Relaxed surfaces of La5Bi3Au2Sb2 (P-3m1)

Miller indices refer to the conventional cell with roughly a = 4.6 Å, c = 20.3 Å. A slab's termination, or an adsorbate's site, needn't be the most stable one. Unless it was free, the lattice is the bulk crystal's, which may come from another functional.

A (01-14) slab (6 Au, 9 Bi, 15 La and 6 Sb atoms), relaxed in RPBE:
36
Lattice="4.7195 0 0 0 26.1962 0 0 0 23.3244" pbc="T T F"
Sb 2.36 15.038 7.812
Bi 2.36 10.228 8.133
La 0 12.581 8.195
Bi 2.36 5.456 8.335
La 0 7.838 8.421
Bi 2.36 0.682 8.534
Au 0 20.383 8.54
La 0 3.09 8.619
La 2.36 18.442 8.774
Sb 2.36 22.091 8.912
La 0 24.529 8.91
Au 0 15.747 9.04
Sb 0 17.534 11.163
La 2.36 15.078 11.393
Au 2.36 23.409 11.351
Bi 0 12.733 11.457
La 2.36 10.358 11.563
Bi 0 7.996 11.662
La 0 21.095 11.662
La 2.36 5.635 11.761
La 2.36 0.915 11.932
Bi 0 3.26 11.868
Au 2.36 18.78 11.974
Sb 0 24.655 12.162
Au 0 0.246 14.284
La 0 17.661 14.415
Sb 2.36 20.098 14.412
La 2.36 23.747 14.55
La 0 12.903 14.705
Bi 2.36 15.311 14.791
Au 0 21.806 14.784
La 0 8.155 14.903
Bi 2.36 10.537 14.989
La 0 3.412 15.129
Bi 2.36 5.765 15.191
Sb 2.36 0.955 15.513

A (01-14) slab with H added as an adsorbate (12 Au, 18 Bi, 1 H, 30 La and 12 Sb atoms), relaxed in RPBE with the first 46 atoms held:
73
Lattice="9.439 0 0 0 26.1962 0 0 0 23.3244" pbc="T T F"
Sb 2.36 15.038 6.562
Sb 7.079 15.038 6.562
Bi 2.36 10.228 6.883
Bi 7.079 10.228 6.883
La 0 12.581 6.945
La 4.72 12.581 6.945
Bi 2.36 5.456 7.085
Bi 7.079 5.456 7.085
La 0 7.838 7.171
La 4.72 7.838 7.171
Bi 2.36 0.682 7.284
Bi 7.079 0.682 7.284
Au 0 20.383 7.29
Au 4.72 20.383 7.29
La 0 3.09 7.369
La 4.72 3.09 7.369
La 2.36 18.442 7.524
La 7.079 18.442 7.524
Sb 2.36 22.091 7.662
Sb 7.079 22.091 7.662
La 0 24.529 7.66
La 4.72 24.529 7.66
Au 0 15.747 7.79
Au 4.72 15.747 7.79
Sb 0 17.534 9.913
Sb 4.72 17.534 9.913
La 2.36 15.078 10.143
La 7.079 15.078 10.143
Au 2.36 23.409 10.101
Au 7.079 23.409 10.101
Bi 0 12.733 10.207
Bi 4.72 12.733 10.207
La 2.36 10.358 10.313
La 7.079 10.358 10.313
Bi 0 7.996 10.412
Bi 4.72 7.996 10.412
La 0 21.095 10.412
La 4.72 21.095 10.412
La 2.36 5.635 10.511
La 7.079 5.635 10.511
Bi 0 3.26 10.618
Bi 4.72 3.26 10.618
La 2.36 0.915 10.682
La 7.079 0.915 10.682
Au 2.36 18.78 10.724
Au 7.079 18.78 10.724
Sb 4.72 24.644 10.92
Sb 0 24.602 10.959
Au 4.72 0.248 13.021
Au 0 0.269 13.023
La 4.72 17.601 13.165
La 0 17.691 13.162
Sb 2.427 20.116 13.189
Sb 7.012 20.116 13.189
La 2.329 23.755 13.321
La 7.11 23.755 13.321
La 0 12.896 13.453
La 4.72 12.9 13.452
Bi 2.348 15.323 13.553
Bi 7.091 15.323 13.553
Au 0 21.345 13.64
Au 4.72 21.908 13.598
La 0 8.152 13.653
La 4.72 8.151 13.653
Bi 2.361 10.539 13.743
Bi 7.078 10.539 13.743
La 0 3.409 13.883
La 4.72 3.407 13.88
Bi 2.359 5.761 13.943
Bi 7.08 5.761 13.943
Sb 2.365 0.935 14.278
Sb 7.074 0.935 14.278
H 0 22.992 14.261

A (01-14) slab with H added as an adsorbate (12 Au, 18 Bi, 1 H, 30 La and 12 Sb atoms), relaxed in RPBE with the first 46 atoms held:
73
Lattice="9.439 0 0 0 26.1962 0 0 0 23.3244" pbc="T T F"
Sb 2.36 15.038 6.562
Sb 7.079 15.038 6.562
Bi 2.36 10.228 6.883
Bi 7.079 10.228 6.883
La 0 12.581 6.945
La 4.72 12.581 6.945
Bi 2.36 5.456 7.085
Bi 7.079 5.456 7.085
La 0 7.838 7.171
La 4.72 7.838 7.171
Bi 2.36 0.682 7.284
Bi 7.079 0.682 7.284
Au 0 20.383 7.29
Au 4.72 20.383 7.29
La 0 3.09 7.369
La 4.72 3.09 7.369
La 2.36 18.442 7.524
La 7.079 18.442 7.524
Sb 2.36 22.091 7.662
Sb 7.079 22.091 7.662
La 0 24.529 7.66
La 4.72 24.529 7.66
Au 0 15.747 7.79
Au 4.72 15.747 7.79
Sb 0 17.534 9.913
Sb 4.72 17.534 9.913
La 2.36 15.078 10.143
La 7.079 15.078 10.143
Au 2.36 23.409 10.101
Au 7.079 23.409 10.101
Bi 0 12.733 10.207
Bi 4.72 12.733 10.207
La 2.36 10.358 10.313
La 7.079 10.358 10.313
Bi 0 7.996 10.412
Bi 4.72 7.996 10.412
La 0 21.095 10.412
La 4.72 21.095 10.412
La 2.36 5.635 10.511
La 7.079 5.635 10.511
Bi 0 3.26 10.618
Bi 4.72 3.26 10.618
La 2.36 0.915 10.682
La 7.079 0.915 10.682
Au 2.36 18.78 10.724
Au 7.079 18.78 10.724
Sb 4.72 24.638 10.932
Sb 0 24.7 10.931
Au 4.72 0.069 13.154
La 0 17.626 13.173
La 4.72 17.596 13.173
Sb 2.406 20.01 13.216
Sb 7.033 20.01 13.216
La 2.239 23.683 13.305
La 7.2 23.683 13.305
Au 0 21.525 13.421
La 0 12.881 13.461
La 4.72 12.885 13.461
Bi 2.354 15.277 13.545
Bi 7.085 15.277 13.545
Au 4.72 21.793 13.541
La 0 8.144 13.664
La 4.72 8.144 13.662
Bi 2.361 10.532 13.734
Bi 7.078 10.532 13.734
Au 0 26.039 13.812
La 0 3.368 13.856
La 4.72 3.429 13.877
Bi 2.353 5.792 13.929
Bi 7.086 5.792 13.929
Sb 2.384 1.163 14.076
Sb 7.055 1.163 14.076
H 0 24.342 14.342

A (01-14) slab (12 Au, 18 Bi, 30 La and 12 Sb atoms), relaxed in RPBE with the first 46 atoms held:
72
Lattice="9.439 0 0 0 26.1962 0 0 0 23.3244" pbc="T T F"
Sb 2.36 15.038 6.562
Sb 7.079 15.038 6.562
Bi 2.36 10.228 6.883
Bi 7.079 10.228 6.883
La 0 12.581 6.945
La 4.72 12.581 6.945
Bi 2.36 5.456 7.085
Bi 7.079 5.456 7.085
La 0 7.838 7.171
La 4.72 7.838 7.171
Bi 2.36 0.682 7.284
Bi 7.079 0.682 7.284
Au 0 20.383 7.29
Au 4.72 20.383 7.29
La 0 3.09 7.369
La 4.72 3.09 7.369
La 2.36 18.442 7.524
La 7.079 18.442 7.524
Sb 2.36 22.091 7.662
Sb 7.079 22.091 7.662
La 0 24.529 7.66
La 4.72 24.529 7.66
Au 0 15.747 7.79
Au 4.72 15.747 7.79
Sb 0 17.534 9.913
Sb 4.72 17.534 9.913
La 2.36 15.078 10.143
La 7.079 15.078 10.143
Au 2.36 23.409 10.101
Au 7.079 23.409 10.101
Bi 0 12.733 10.207
Bi 4.72 12.733 10.207
La 2.36 10.358 10.313
La 7.079 10.358 10.313
Bi 0 7.996 10.412
Bi 4.72 7.996 10.412
La 0 21.095 10.412
La 4.72 21.095 10.412
La 2.36 5.635 10.511
La 7.079 5.635 10.511
Bi 0 3.26 10.618
Bi 4.72 3.26 10.618
La 2.36 0.915 10.682
La 7.079 0.915 10.682
Au 2.36 18.78 10.724
Au 7.079 18.78 10.724
Sb 0 24.65 10.913
Sb 4.72 24.653 10.911
Au 0 0.244 13.034
Au 4.72 0.242 13.036
La 0 17.655 13.167
La 4.72 17.654 13.167
Sb 2.36 20.083 13.172
Sb 7.079 20.083 13.172
La 2.36 23.738 13.296
La 7.079 23.738 13.296
La 0 12.898 13.457
La 4.72 12.899 13.457
Bi 2.359 15.303 13.544
Bi 7.08 15.303 13.544
Au 0 21.795 13.538
Au 4.72 21.794 13.537
La 0 8.152 13.655
La 4.72 8.151 13.655
Bi 2.36 10.53 13.74
Bi 7.079 10.53 13.74
La 0 3.409 13.881
La 4.72 3.407 13.881
Bi 2.36 5.759 13.941
Bi 7.079 5.759 13.941
Sb 2.359 0.955 14.267
Sb 7.08 0.955 14.267
